Relaxed crystal structures

SiBr3F (Pnma), relaxed in r2SCAN:
{"group": "Pnma", "cell": {"a": 9.282, "b": 10.397, "c": 6.917}, "sites": [["Si", "4c", 0.0568, 0.25, 0.0995], ["Br", "4c", 0.1907, 0.25, 0.8399], ["Br", "8d", 0.0923, 0.0764, 0.2709], ["F", "4c", 0.3939, 0.25, 0.4674]]}
